Relaxed structures: amorphous SiO2/HfO2 with an oxide layer of 75% Ag and 25% Eu

Each slab has the added oxide between SiO2 below and HfO2 above. Learned potentials melted, quenched and relaxed it. DFT then relaxed only its middle, for up to 12 steps.

A slab (Ag6Eu2Hf24O102Si24), relaxed in r2SCAN:
158
Lattice="10.5 0 0 0 10.5 0 0 0 29" pbc="T T F"
O 9.456 5.36 5.436
O 4.896 7.964 5.432
O 6.75 5.894 5.458
O 4.37 0.25 5.732
O 0.571 7.324 5.732
O 1.628 4.806 5.818
O 2.514 9.02 5.834
O 4.18 5.397 5.89
Si 5.356 6.507 6.051
O 6.089 2.103 6.199
O 3.513 2.834 6.177
Si 0.357 5.767 6.171
Si 4.083 9.208 6.156
O 0.042 10.028 6.186
Si 8.049 5.33 6.263
Si 1.043 8.726 6.393
Si 3.06 4.377 6.491
Si 4.574 1.642 6.55
O 7.927 3.803 6.771
O 8.487 1.21 6.968
Si 7.349 2.369 7.18
Si 9.803 0.37 7.39
O 8.207 6.273 7.583
O 5.62 6.753 7.634
O 4.476 9.098 7.737
O 0.142 5.611 7.792
O 1.114 8.47 7.985
O 0.369 1.413 8.095
O 2.906 4.525 8.114
O 4.504 1.344 8.155
O 9.441 9.755 8.519
Si 4.758 7.742 8.571
O 6.78 2.412 8.716
Si 9.351 6.058 8.697
O 3.315 7.041 8.737
Si 0.017 8.71 9.143
Si 5.524 1.587 9.357
Si 2.938 5.583 9.389
O 9.621 7.43 9.511
Si 0.667 1.665 9.676
O 9.359 4.925 9.854
O 5.876 0.135 9.959
O 2.067 0.872 9.952
O 0.91 3.223 9.964
O 5.47 8.085 9.969
O 1.466 5.696 10.091
O 4.846 2.439 10.539
Si 0.325 4.601 10.526
O 0.939 9.048 10.46
O 3.965 5.293 10.636
O 10.052 1.116 10.709
Si 5.187 9.438 10.813
O 3.579 9.562 11.046
Si 2.081 10.168 11.026
Ag 1.112 7.477 12.027
Si 5.251 2.627 12.084
O 0.168 4.698 12.111
O 5.763 4.175 12.249
Si 4.59 5.396 12.17
O 5.934 9.514 12.242
O 1.477 0.111 12.44
O 6.481 1.646 12.443
O 5.194 6.792 12.569
Hf 10.095 0.781 12.698
O 3.976 2.325 13.048
Si 6.743 0.167 13.051
O 8.335 10.352 13.057
O 9.714 2.578 13.231
O 3.564 4.831 13.304
Si 0.103 3.912 13.537
O 1.543 6.538 13.76
O 1.565 3.279 13.924
Si 3.169 3.424 13.993
Ag 6.91 4.346 14.305
Ag 6.165 7.324 14.317
O 6.33 0.099 14.611
O 10.368 0.205 14.711
O 9.909 4.745 14.703
O 2.447 9.013 14.664
Ag 4.401 9.754 14.734
Si 2.032 7.408 14.963
Ag 8.78 6.475 15.142
O 3.648 3.155 15.523
Eu 8.34 10.234 15.657
O 3.326 6.92 15.831
O 0.703 7.827 15.921
Hf 1.179 9.944 15.929
O 7.384 8.13 15.96
O 7.341 3.313 16.106
Ag 9.639 3.594 16.601
O 2.252 0.824 16.911
O 10.084 9.664 17.225
Hf 3.662 2.264 17.272
O 8.388 1.068 17.434
O 5.409 1.017 17.455
O 5.438 6.196 17.592
Hf 6.939 2.458 17.754
O 1.706 6.174 17.82
O 8.865 6.768 17.819
Hf 3.535 7.197 17.755
Hf 6.889 7.621 17.84
O 2.158 8.712 17.912
Hf 0.261 7.729 18.05
O 5.082 3.427 18.181
O 4.963 8.635 18.279
O 2.469 3.258 18.463
O 10.307 4.054 18.689
O 7.357 9.263 18.817
O 7.364 3.988 19.047
Eu 1.734 0.083 19.097
Hf 9.009 10.494 19.124
Hf 1.597 4.804 19.214
Hf 5.508 5.028 19.22
Hf 8.883 5.288 19.241
Hf 5.501 10.408 19.152
O 10.415 9.033 19.523
O 3.768 0.913 19.597
O 3.645 6.02 19.561
O 7.077 1.164 19.68
O 10.457 1.248 19.708
O 7.036 6.449 19.668
O 0.103 6.374 19.755
O 1.848 5.168 21.322
O 5.355 5.169 21.324
O 8.849 5.165 21.325
O 1.848 10.418 21.322
O 5.358 10.418 21.323
O 8.849 10.416 21.326
O 1.848 2.442 21.514
O 5.35 2.443 21.516
O 8.847 2.441 21.522
O 1.85 7.693 21.514
O 5.352 7.693 21.517
O 8.851 7.692 21.52
Hf 0.098 1.327 21.808
Hf 3.6 1.329 21.805
Hf 7.099 1.326 21.811
Hf 0.099 6.577 21.807
Hf 3.601 6.579 21.805
Hf 7.101 6.576 21.809
Hf 1.849 3.913 22.904
Hf 5.35 3.913 22.906
Hf 8.849 3.912 22.909
Hf 1.852 9.163 22.904
Hf 5.354 9.163 22.906
Hf 8.852 9.162 22.909
O 0.1 2.764 23.333
O 3.598 2.765 23.329
O 7.097 2.762 23.336
O 0.098 5.205 23.28
O 3.599 5.205 23.275
O 7.099 5.203 23.283
O 0.103 8.014 23.332
O 3.601 8.015 23.331
O 7.101 8.012 23.335
O 0.1 10.455 23.281
O 3.601 10.455 23.274
O 7.1 10.453 23.284

A slab (Ag6Eu2Hf24O102Si24), relaxed in r2SCAN:
158
Lattice="10.5 0 0 0 10.5 0 0 0 29" pbc="T T F"
O 3.771 7.743 5.489
O 9.585 5.311 5.593
O 9.465 2.635 5.716
O 9.933 0.17 5.767
O 1.26 6.575 5.766
O 5.697 9.625 5.77
O 1.648 9.165 5.867
O 7.476 1.032 6.13
O 9.752 8.157 6.146
Si 2.315 7.725 6.185
Si 10.224 6.617 6.331
O 6.062 6.858 6.26
Si 5.131 8.196 6.276
Si 9.016 1.282 6.483
O 4.958 1.707 6.466
Si 9.757 3.975 6.521
Si 0.182 9.459 6.483
Si 6.038 0.501 6.593
O 5.662 4.224 6.835
O 0.708 3.971 7.238
Si 4.71 3.021 7.404
O 3.136 3.356 7.432
Si 5.891 5.716 7.434
O 8.655 4.036 7.709
O 2.402 7.455 7.795
O 4.741 8.423 7.847
O 9.818 6.382 7.902
O 9.345 1.273 8.104
O 0.458 9.829 8.059
O 6.136 0.165 8.152
Si 1.774 3.389 8.303
O 4.539 5.926 8.326
O 7.151 5.95 8.423
Si 8.667 5.42 8.543
Si 3.788 7.325 8.602
O 1.317 1.88 8.734
Si 0.189 0.711 8.893
O 5.104 2.772 8.949
Si 5.585 0.012 9.663
O 2.018 4.13 9.742
O 4.038 0.603 9.798
O 9.17 5.159 10.049
O 3.565 7.603 10.143
Si 4.691 2.045 10.301
O 10.36 0.424 10.424
O 5.76 9.093 10.417
O 6.141 1.277 10.656
Ag 10.155 7.083 10.797
O 3.984 3.08 11.266
Si 2.487 3.849 11.323
Si 4.529 8.261 11.258
Ag 8.002 2.655 11.458
Ag 8.132 5.381 11.762
O 1.564 2.636 11.936
O 9.517 8.839 11.855
Si 9.917 10.414 11.919
O 3.589 9.271 12.074
O 2.595 5.163 12.199
O 5.372 7.276 12.162
O 8.567 0.654 12.435
Eu 7.337 8.294 12.684
O 0.651 0.331 12.93
Si 1.671 1.589 13.189
O 3.2 0.993 13.276
O 5.733 10.259 13.257
Si 4.099 10.111 13.389
Ag 4.744 5.39 13.531
O 7.24 5.973 13.481
O 7.518 3.359 13.981
Ag 2.233 6.348 14.103
Eu 7.295 1.137 14.271
O 1.162 2.456 14.501
O 8.271 8.622 14.547
Si 7.49 4.842 14.688
O 3.733 9.221 14.687
O 3.456 3.521 15.118
O 8.925 5.227 15.367
O 5.601 1.741 15.517
Si 1.82 3.506 15.579
Ag 0.881 8.642 15.58
O 1.241 4.987 15.738
O 6.311 5.061 15.797
O 3.043 1.041 15.866
Si 4.139 2.24 15.851
Si 8.148 9.083 16.061
O 6.891 10.136 16.091
O 2.768 7.074 16.279
O 9.431 10.078 16.372
Hf 3.876 8.65 16.564
O 5.455 7.633 16.834
Hf 9.437 5.9 17.111
O 8.214 7.793 17.109
O 1.946 3.061 17.153
O 0.467 7.204 17.315
O 7.793 2.082 17.477
O 4.409 2.36 17.505
Hf 6.056 0.857 17.611
O 4.07 5.16 17.727
Hf 2.091 5.732 17.727
Hf 5.94 5.905 17.663
Hf 2.591 0.816 17.768
O 2.01 9.398 17.764
O 4.422 10.228 17.822
O 0.613 1.244 17.975
Hf 9.241 0.664 18.093
O 7.907 5.054 18.05
O 0.126 4.689 18.165
O 7.367 10.171 18.597
Hf 0.858 3.064 19.033
Hf 0.736 8.29 19.016
Hf 7.565 3.34 19.104
Hf 4.138 3.571 19.145
Hf 7.886 8.331 19.164
O 9.727 9.649 19.247
O 5.9 4.473 19.286
O 2.355 4.41 19.398
O 2.241 7.021 19.352
O 6.34 7.134 19.374
O 2.65 1.873 19.514
O 6.047 1.929 19.461
O 9.42 2.267 19.52
O 9.514 7.105 19.506
O 0.777 3.101 21.169
O 4.283 3.1 21.162
O 7.781 3.101 21.165
O 0.782 8.352 21.179
O 4.284 8.353 21.179
O 7.785 8.355 21.18
O 0.781 0.574 21.366
O 4.282 0.573 21.365
O 7.782 0.574 21.373
O 0.783 5.826 21.366
O 4.283 5.826 21.362
O 7.782 5.829 21.367
Hf 2.532 1.69 21.649
Hf 6.031 1.689 21.651
Hf 9.531 1.692 21.654
Hf 2.533 6.943 21.66
Hf 6.032 6.944 21.659
Hf 9.533 6.944 21.661
Hf 4.282 4.353 22.747
Hf 0.781 4.355 22.753
Hf 7.78 4.353 22.751
Hf 0.782 9.608 22.761
Hf 4.281 9.607 22.762
Hf 7.782 9.606 22.765
O 2.533 3.062 23.118
O 6.03 3.059 23.12
O 9.528 3.061 23.126
O 2.532 8.314 23.133
O 6.033 8.311 23.135
O 9.535 8.313 23.136
O 2.531 0.257 23.183
O 6.028 0.255 23.186
O 9.533 0.257 23.187
O 2.533 5.502 23.18
O 6.029 5.5 23.18
O 9.531 5.502 23.181

A slab (Ag6Eu2Hf24O102Si24), relaxed in r2SCAN:
158
Lattice="10.5 0 0 0 10.5 0 0 0 29" pbc="T T F"
O 0.125 0.099 5.378
O 0.422 7.996 5.436
O 2.744 9.601 5.585
O 8.546 9.056 5.682
O 8.246 1.367 5.803
Si 1.164 9.407 5.844
O 8.871 6.288 5.946
O 7.656 3.997 5.987
Si 9.131 0.048 6.085
Si 9.46 7.758 6.166
O 4.395 0.877 6.535
O 6.388 6.367 6.522
O 4.925 8.612 6.6
Si 7.702 5.45 6.721
Si 7.792 2.586 6.792
Si 3.871 9.848 6.77
O 3.899 6.18 7.243
O 3.931 3.467 7.346
Si 5.206 7.167 7.283
O 6.352 2.299 7.446
O 1.158 9.436 7.456
Si 4.771 2.083 7.578
O 9.299 10.493 7.715
O 9.624 7.905 7.801
O 8.867 2.793 8.004
Si 3.706 4.853 8.178
O 7.91 5.144 8.327
Si 10.282 9.322 8.262
O 3.472 9.816 8.358
O 5.641 7.363 8.848
O 2.251 5.004 8.877
O 4.45 1.598 9.091
Si 8.786 3.986 9.115
O 10.287 4.479 9.454
O 4.707 5.031 9.468
Si 3.902 0.187 9.652
O 9.988 9.286 9.877
Si 1.291 4.457 10.025
Si 5.47 6.332 10.093
O 1.781 2.97 10.423
O 2.546 0.436 10.51
O 8.123 3.632 10.538
O 4.979 9.99 10.615
O 7.285 8.752 10.747
O 6.704 5.719 10.887
Si 8.891 8.87 11.045
O 1.519 5.482 11.242
O 4.887 7.417 11.169
Si 1.798 1.656 11.354
Si 5.771 8.804 11.416
O 0.282 1.161 11.554
O 9.398 7.441 11.62
Si 7.375 4.505 11.716
Ag 2.517 9.045 11.889
O 8.948 10.011 12.215
O 6.489 3.537 12.617
Ag 4.53 2.707 12.743
Si 10.213 0.336 12.847
O 2.54 1.802 12.762
O 8.355 5.31 12.755
Si 1.723 5.858 12.79
Si 9.294 6.598 13.017
O 5.785 9.024 13.007
O 2.349 7.291 13.149
O 0.228 5.956 13.445
O 0.823 9.824 13.459
O 2.44 4.648 13.577
Ag 8.126 2.433 13.653
O 9.908 1.343 14.064
Ag 6.13 7.262 14.227
O 9.101 7.615 14.257
Ag 4.106 9.303 14.527
Ag 7.92 9.436 14.492
Eu 1.87 1.181 14.873
O 4.298 1.255 14.942
Eu 0.883 7.953 14.954
Si 2.682 4.646 15.207
O 4.324 4.577 15.191
O 6.409 2.897 15.551
O 6.695 5.755 15.64
O 6.613 0.06 15.77
Si 5.633 1.371 15.787
O 2.029 3.256 15.767
Si 5.777 4.434 15.819
O 2.061 6.048 15.785
O 2.168 9.657 15.767
O 0.59 8.003 17.329
O 0.582 1.133 17.368
O 5.563 1.517 17.421
O 5.733 4.42 17.461
O 5.889 8.088 17.459
O 8.358 8.101 17.503
O 3.013 1.11 17.633
O 0.594 4.621 17.646
O 8.192 1.14 17.704
O 3.1 4.598 17.714
O 8.242 4.562 17.701
O 3.094 8.058 17.729
Hf 7.114 6.413 17.769
Hf 1.902 9.824 17.81
Hf 7.118 9.769 17.754
Hf 1.766 2.891 17.886
Hf 1.847 6.31 17.919
Hf 7.121 2.861 18.088
Hf 9.763 1.069 19.026
Hf 9.751 8.091 19.036
Hf 4.392 1.146 19.109
Hf 9.735 4.627 19.107
Hf 4.536 8.105 19.062
O 5.635 9.961 19.094
Hf 4.46 4.596 19.155
O 5.662 6.298 19.179
O 0.381 9.819 19.193
O 0.342 2.799 19.325
O 0.384 6.411 19.36
O 3.094 2.846 19.545
O 5.665 2.872 19.476
O 8.355 6.406 19.477
O 8.361 9.791 19.48
O 3.15 9.873 19.532
O 8.403 2.851 19.609
O 3.155 6.326 19.577
O 4.272 1.099 21.197
O 9.524 1.1 21.209
O 4.272 4.606 21.202
O 9.523 4.603 21.21
O 4.271 8.098 21.199
O 9.524 8.097 21.209
O 1.745 1.099 21.395
O 6.997 1.1 21.399
O 1.742 4.603 21.39
O 6.997 4.601 21.399
O 1.742 8.096 21.395
O 6.996 8.1 21.402
Hf 8.114 2.85 21.69
Hf 2.861 2.852 21.677
Hf 2.862 6.35 21.682
Hf 8.114 6.352 21.693
Hf 2.86 9.848 21.679
Hf 8.112 9.85 21.691
Hf 0.279 1.098 22.79
Hf 5.522 1.099 22.784
Hf 0.28 4.599 22.791
Hf 5.526 4.6 22.787
Hf 0.277 8.097 22.794
Hf 5.521 8.1 22.788
O 6.67 2.85 23.211
O 9.484 2.85 23.164
O 1.427 2.852 23.206
O 4.229 2.851 23.151
O 1.426 6.345 23.213
O 6.67 6.348 23.215
O 4.228 6.359 23.16
O 9.481 6.356 23.17
O 1.427 9.847 23.212
O 4.229 9.851 23.152
O 6.671 9.85 23.215
O 9.485 9.851 23.163

A slab (Ag6Eu2Hf24O102Si24), relaxed in r2SCAN:
158
Lattice="10.5 0 0 0 10.5 0 0 0 28" pbc="T T F"
O 7.008 1.477 5.053
O 7.602 4.289 5.086
O 7.91 9.407 5.138
O 3.692 1.853 5.253
O 8.846 6.849 5.311
O 3.615 4.779 5.354
O 2.352 7.379 5.429
O 5.194 10.15 5.457
O 0.074 8.82 5.662
Si 6.789 10.482 5.697
Si 7.038 2.917 5.823
O 2.514 9.981 5.755
Si 9.007 8.393 5.864
Si 3.836 0.393 6.007
Si 3.943 3.288 6.008
Si 7.943 5.652 5.958
Si 1.629 8.667 6.15
Si 2.973 6.073 6.176
O 6.534 6.389 6.271
O 5.534 3.272 6.364
O 1.665 5.462 6.927
O 8.116 2.613 6.989
O 2.869 3.189 7.237
O 4.109 6.675 7.182
O 8.678 5.124 7.322
O 6.96 10.434 7.318
O 0.127 3.354 7.541
O 8.649 8.45 7.463
O 3.984 0.674 7.613
Si 5.672 6.67 7.602
Si 1.584 4.051 7.705
Si 9.042 3.619 7.837
O 1.655 8.47 7.776
Si 7.398 9.168 8.238
O 6.181 8.06 8.298
O 5.913 5.393 8.57
Si 4.017 0.378 9.222
O 8.511 3.431 9.338
O 1.718 4.147 9.348
Si 1.815 8.743 9.332
O 2.66 10.087 9.532
O 8.007 9.474 9.675
O 5.227 9.91 9.734
O 2.446 7.418 10.064
O 0.454 9.072 10.141
Si 6.116 5.91 10.155
O 4.075 1.65 10.253
O 7.697 5.831 10.408
O 10.056 5.052 10.528
Si 8.577 4.486 10.561
O 5.553 7.362 10.574
Si 0.934 4.212 10.788
Si 5.332 8.896 11.032
O 8.089 1.042 11.197
O 5.425 4.91 11.194
Si 8.026 9.929 11.215
Si 2.24 6.839 11.569
O 0.656 2.919 11.67
O 1.625 5.373 11.686
Si 4.349 2.129 11.783
Si 0.412 9.251 11.752
O 8.092 3.669 11.863
O 3.991 9.042 11.893
O 6.646 9.383 11.877
O 3.582 3.546 12.035
O 9.31 9.332 12.044
O 5.935 2.19 12.131
Si 7.559 2.179 12.232
O 3.624 6.458 12.34
Si 4.313 4.965 12.372
O 1.238 7.903 12.363
O 1.22 10.444 12.456
O 3.732 1.256 13.036
Hf 3.195 9.919 13.487
O 8.298 1.793 13.615
Eu 0.41 1.852 13.604
O 4.81 4.823 13.899
Ag 9.933 6.983 13.937
Ag 6.476 6.148 14.036
O 7.849 7.619 14.232
O 1.853 3.083 14.731
O 4.615 9.466 14.73
Ag 1.479 5.144 14.896
O 1.918 10.129 15.011
Eu 4.064 2.765 15.211
O 6.29 2.947 15.192
Ag 4.021 6.431 15.408
O 9.618 9.913 15.484
Hf 7.78 1.834 15.631
O 0.957 7.152 15.613
O 9.844 2.131 15.675
Hf 8.013 8.821 15.719
O 6.85 0.053 15.801
Hf 0.782 9.442 16.41
Ag 6.377 4.839 16.499
Hf 5.033 9.672 16.64
O 4.091 4.354 16.713
O 4.105 0.963 16.83
O 3.875 8.035 16.836
O 9.166 7.658 16.951
O 10.055 4.508 17.204
Hf 0.247 2.501 17.398
Hf 0.318 6.412 17.41
O 6.694 8.57 17.367
O 7.806 2.732 17.505
O 1.196 0.571 17.588
O 2.072 2.914 18.035
O 1.247 8.244 18.015
O 2.022 5.833 18.236
O 7.23 5.814 18.249
Ag 8.275 0.755 18.426
Hf 3.057 1.078 18.543
Hf 3.447 4.378 18.543
Hf 8.492 4.336 18.581
Hf 3.088 7.677 18.612
Hf 8.066 7.742 18.67
O 3.978 9.664 18.874
O 4.303 2.568 19.137
O 9.817 2.7 19.129
O 4.349 6.14 19.136
O 9.585 6.203 19.116
O 9.16 9.392 19.055
O 3.049 0.844 20.738
O 8.299 0.827 20.737
O 3.05 4.338 20.731
O 8.299 4.328 20.732
O 3.049 7.847 20.734
O 8.299 7.831 20.735
O 0.328 0.838 20.933
O 5.578 0.836 20.93
O 0.328 4.335 20.933
O 5.578 4.335 20.927
O 0.326 7.84 20.934
O 5.578 7.838 20.929
Hf 4.463 2.586 21.216
Hf 9.714 2.585 21.218
Hf 4.466 6.087 21.212
Hf 9.716 6.084 21.218
Hf 4.462 9.588 21.22
Hf 9.712 9.587 21.221
Hf 1.799 0.84 22.324
Hf 7.048 0.83 22.321
Hf 1.804 4.338 22.319
Hf 7.051 4.33 22.317
Hf 1.801 7.841 22.321
Hf 7.049 7.831 22.32
O 0.653 2.59 22.749
O 3.096 2.593 22.693
O 5.902 2.584 22.744
O 8.343 2.579 22.689
O 0.658 6.09 22.744
O 3.099 6.09 22.685
O 5.905 6.084 22.741
O 8.348 6.075 22.69
O 3.094 9.592 22.694
O 5.901 9.583 22.747
O 8.343 9.576 22.695
O 0.651 9.592 22.75

A slab (Ag6Eu2Hf24O102Si24), relaxed in r2SCAN:
158
Lattice="10.5 0 0 0 10.5 0 0 0 29" pbc="T T F"
O 0.666 5.363 5.306
O 9.705 2.914 5.388
O 4.953 0.424 5.747
O 2.442 7.147 5.676
O 10.183 0.298 5.815
O 7.594 1.298 5.826
O 0.193 8.203 5.912
O 2.316 9.972 5.913
Si 10.303 4.247 6.122
Si 0.956 6.766 6.13
Si 9.18 1.547 6.165
O 4.221 5.457 6.154
O 5.508 2.968 6.282
Si 6.073 1.426 6.429
O 6.653 5.391 6.42
O 4.506 8.368 6.375
Si 0.749 9.684 6.378
Si 3.874 9.891 6.45
O 9.153 5.271 6.581
Si 3.725 6.947 6.612
Si 5.353 4.503 6.799
O 0.578 3.699 7.443
Si 7.882 5.614 7.425
O 0.909 6.389 7.729
O 9.308 1.839 7.763
O 6.154 0.969 7.995
O 0.769 9.697 8.012
O 3.804 10.355 8.014
O 7.91 7.113 8.076
O 3.369 6.848 8.208
O 5.13 4.514 8.42
Si 10.492 2.656 8.539
O 7.689 4.542 8.646
O 1.204 1.643 8.916
Si 2.011 6.292 8.914
Si 4.909 0.551 8.963
Si 1.13 0.066 9.315
Si 6.314 4.665 9.543
O 4.318 1.855 9.721
Si 7.756 7.167 9.712
O 9.931 3.486 9.775
O 2.115 4.935 9.765
O 1.523 7.404 10.017
O 6.474 6.195 10.12
O 7.553 8.705 10.068
O 5.425 10.088 10.146
O 2.452 9.954 10.154
O 0.148 9.793 10.44
O 9.045 6.688 10.594
O 6.098 3.556 10.689
Si 1.424 8.796 10.797
Si 4.79 2.619 11.103
Si 6.603 9.508 11.078
Si 2.267 4.473 11.33
Si 9.946 3.399 11.393
O 3.635 3.689 11.485
O 9.29 1.989 11.715
O 1.021 3.546 11.779
O 7.464 0.107 11.877
O 9.128 4.595 12.114
O 5.881 8.464 12.098
Si 9.088 6.216 12.161
O 5.036 1.605 12.308
O 2.341 5.766 12.329
O 1.826 8.474 12.331
Ag 3.644 10.397 12.29
Si 8.607 0.91 12.725
O 7.775 6.748 12.927
O 10.444 6.756 12.895
Si 1.543 6.999 13.053
Si 6.369 7.491 13.346
O 9.74 0.029 13.419
O 5.225 6.462 13.778
O 8.025 1.718 14.041
Ag 5.806 0.206 14.14
Ag 6.231 2.876 14.435
O 2.237 7.12 14.497
O 6.723 8.593 14.508
O 4.228 3.559 14.739
Hf 3.759 5.55 14.927
O 1.042 2.168 15.102
Hf 9.921 1.094 15.21
O 2.211 4.699 15.842
Hf 2.784 2.721 15.919
Ag 7.971 7.801 16.043
O 0.048 9.909 16.062
Ag 5.384 8.741 16.154
Eu 1.888 8.664 16.335
O 2.986 0.756 16.558
O 4.23 6.105 16.708
O 9.038 1.426 16.913
Ag 6.392 5.381 17.326
O 3.718 3.493 17.622
O 1.164 6.825 17.609
O 8.316 4.365 17.725
O 4.035 8.821 17.685
O 8.774 7.101 17.759
O 0.962 4.144 18.009
Hf 2.672 5.301 17.974
O 8.051 9.616 18.09
Hf 9.834 10.388 18.071
O 1.286 9.53 18.242
Hf 9.859 5.48 18.312
Hf 3.414 0.179 18.457
O 5.075 1.2 18.751
Eu 8.067 2.723 19.133
O 6.312 6.888 19.109
O 10.112 1.49 19.262
O 2.978 6.775 19.384
Hf 7.978 8.128 19.415
O 2.563 1.643 19.461
Hf 4.44 2.902 19.491
Hf 1.15 7.949 19.546
Hf 4.711 7.93 19.542
Hf 0.987 2.863 19.59
O 6.165 3.8 19.847
O 10.068 6.718 19.835
O 2.784 4.187 19.923
O 9.855 9.254 19.908
O 9.787 4.076 19.951
O 6.245 9.23 20.025
O 3.01 9.33 20.017
O 1.058 2.872 21.613
O 4.561 2.869 21.608
O 8.059 2.873 21.607
O 1.067 8.122 21.594
O 4.561 8.12 21.605
O 8.06 8.123 21.598
O 4.565 0.148 21.804
O 1.064 0.152 21.791
O 8.062 0.15 21.798
O 1.066 5.397 21.797
O 4.564 5.397 21.798
O 8.064 5.4 21.796
Hf 2.814 4.281 22.091
Hf 6.314 4.283 22.087
Hf 9.812 4.285 22.092
Hf 2.813 9.534 22.083
Hf 6.314 9.535 22.088
Hf 9.813 9.537 22.077
Hf 1.062 1.617 23.192
Hf 4.564 1.62 23.193
Hf 8.063 1.621 23.191
Hf 1.066 6.874 23.181
Hf 4.565 6.868 23.188
Hf 8.065 6.873 23.183
O 9.815 8.168 23.548
O 2.81 0.471 23.612
O 6.316 0.471 23.619
O 9.816 0.473 23.609
O 2.813 2.913 23.567
O 6.311 2.914 23.562
O 9.807 2.917 23.569
O 2.816 5.723 23.613
O 6.314 5.721 23.611
O 9.815 5.728 23.611
O 2.808 8.166 23.558
O 6.317 8.163 23.561

A slab (Ag6Eu2Hf24O102Si24), relaxed in r2SCAN:
158
Lattice="10.5 0 0 0 10.5 0 0 0 29" pbc="T T F"
O 9.567 7.525 5.244
O 6.724 8.22 5.223
O 1.742 6.793 5.7
O 4.538 7.1 5.744
Si 8.147 7.855 6.012
Si 0.199 6.823 6.222
Si 5.357 8.448 6.161
O 7.968 3.675 6.393
O 10.166 5.298 6.472
Si 3.17 6.574 6.472
O 4.016 9.436 6.503
O 6.979 1.038 6.685
O 5.403 3.307 6.673
O 3.407 5.007 6.724
O 8.493 9.266 6.794
O 7.877 6.436 6.857
Si 6.842 2.643 7.021
Si 8.683 5.002 7.078
O 6.141 8.973 7.518
Si 7.304 10.127 7.506
Si 4.506 4.257 7.639
O 0.11 7.643 7.624
O 3.148 7.397 7.877
Si 3.329 9.028 7.951
O 1.824 9.548 8.201
O 6.963 2.756 8.63
O 5.345 5.358 8.553
O 3.683 3.305 8.65
O 8.854 4.557 8.651
Si 0.592 8.653 8.788
O 7.638 0.006 9.032
O 9.391 1.949 9.278
O 4.172 9.455 9.267
O 10.077 9.801 9.271
Si 8.352 3.212 9.377
Si 9.018 0.428 9.778
Si 3.358 3.383 10.224
Si 5.282 5.687 10.169
O 0.807 7.796 10.163
O 4.418 7.031 10.359
O 1.974 4.186 10.5
Si 4.333 8.619 10.681
O 4.516 4.395 10.799
O 3.287 1.929 10.931
O 8.144 3.689 10.881
O 6.708 5.838 10.908
O 9.239 6.279 10.891
O 5.781 9.043 11.285
O 9.074 0.53 11.4
Si 0.064 7.045 11.436
Eu 1.806 0.255 11.515
Si 8.114 5.234 11.454
O 3.106 9.078 11.593
Ag 5.319 1.703 11.896
Si 1.583 4.442 12.066
O 1.016 5.944 12.136
O 10.227 8.188 12.54
O 0.83 3.161 12.643
O 6.88 0.305 12.769
Si 6.365 9.227 12.78
Si 8.452 0.811 12.963
O 8.484 5.016 13.001
O 2.91 4.335 13.091
O 7.651 8.3 13.07
O 5.488 3.662 13.181
O 4.67 6.402 13.251
O 8.56 2.361 13.35
O 1.774 0.656 13.519
Si 4.436 4.822 13.589
Si 9.14 8.549 13.752
O 5.178 8.94 13.843
O 9.238 10.203 13.849
Si 8.647 3.837 14.139
Hf 2.103 2.426 14.174
Si 4.717 7.512 14.494
O 3.904 2.003 15.011
O 9.999 3.944 14.992
Hf 5.851 2.818 15.116
O 7.408 4.171 15.145
O 9.264 7.705 15.098
O 4.397 4.673 15.193
O 7.083 1.317 15.309
O 3.345 7.421 15.37
O 5.754 7.033 15.634
O 1.575 2.607 16.008
Eu 7.719 6.425 16.484
Ag 2.81 9.125 16.523
Ag 0.489 7.227 16.712
Hf 10.472 3.633 16.926
Hf 4.216 5.917 16.861
O 5.535 2.74 17.036
Hf 3.387 2.207 17.116
Hf 7.534 1.005 17.216
O 1.214 5.177 17.359
O 2.478 0.394 17.528
O 9.167 2.252 17.469
O 9.08 5.039 17.544
O 8.756 9.954 17.487
O 3.534 4.152 17.581
O 5.894 10.365 17.594
O 5.915 5.37 17.725
O 3.265 6.574 18.473
O 7.871 7.324 18.586
O 1.671 2.685 18.671
O 4.14 1.876 19.046
Hf 5.653 3.711 18.975
O 6.802 1.941 19.068
Hf 2.195 4.813 19.102
O 10.264 7.438 19.214
Ag 1.966 8.165 19.22
Hf 9.018 9.038 19.15
Hf 5.525 0.351 19.42
Hf 2.084 0.799 19.443
Hf 9.068 5.777 19.415
Ag 5.678 7.16 19.574
Ag 9.247 2.03 19.694
O 0.39 10.122 19.808
O 7.335 4.611 19.904
O 0.265 4.692 19.914
O 3.699 9.981 19.939
O 4.005 4.431 19.994
O 7.296 9.767 19.977
O 2.076 0.721 21.57
O 5.588 0.722 21.567
O 9.081 0.728 21.567
O 2.084 5.97 21.562
O 5.579 5.973 21.564
O 9.08 5.976 21.561
O 2.082 3.441 21.758
O 5.581 3.443 21.754
O 9.081 3.448 21.762
O 2.079 8.693 21.759
O 5.58 8.695 21.764
O 9.08 8.698 21.758
Hf 0.332 4.56 22.045
Hf 3.831 4.559 22.045
Hf 7.33 4.562 22.044
Hf 3.83 9.807 22.05
Hf 0.33 9.813 22.051
Hf 7.33 9.814 22.052
Hf 5.582 1.976 23.149
Hf 2.079 7.221 23.148
Hf 9.079 7.226 23.146
Hf 2.08 1.974 23.153
Hf 9.08 1.975 23.153
Hf 5.579 7.222 23.151
O 0.328 0.68 23.528
O 3.833 0.679 23.519
O 7.334 0.681 23.527
O 0.332 5.929 23.516
O 3.83 5.927 23.52
O 7.329 5.93 23.519
O 0.331 3.123 23.576
O 3.831 3.121 23.575
O 7.328 3.124 23.574
O 0.328 8.371 23.575
O 3.827 8.369 23.578
O 7.33 8.371 23.577
